Relaxed crystal structures

Zr3C2Te (P-3m1), relaxed in r2SCAN:
{"group": "P-3m1", "cell": {"a": 3.489, "c": 9.435}, "sites": [["Zr", "1a", 0, 0, 0], ["Zr", "2d", "2/3", "1/3", 0.2626], ["C", "2d", "1/3", "2/3", 0.148], ["Te", "1b", 0, 0, 0.5]]}

Zr3C2Te (R3m), relaxed in r2SCAN:
{"group": "R3m", "cell": {"a": 3.469, "c": 28.304}, "sites": [["Zr", "3a", 0, 0, 0], ["Zr", "3a", 0, 0, 0.4226], ["Zr", "3a", 0, 0, 0.5776], ["C", "3a", 0, 0, 0.7162], ["C", "3a", 0, 0, 0.2858], ["Te", "3a", 0, 0, 0.1667]]}
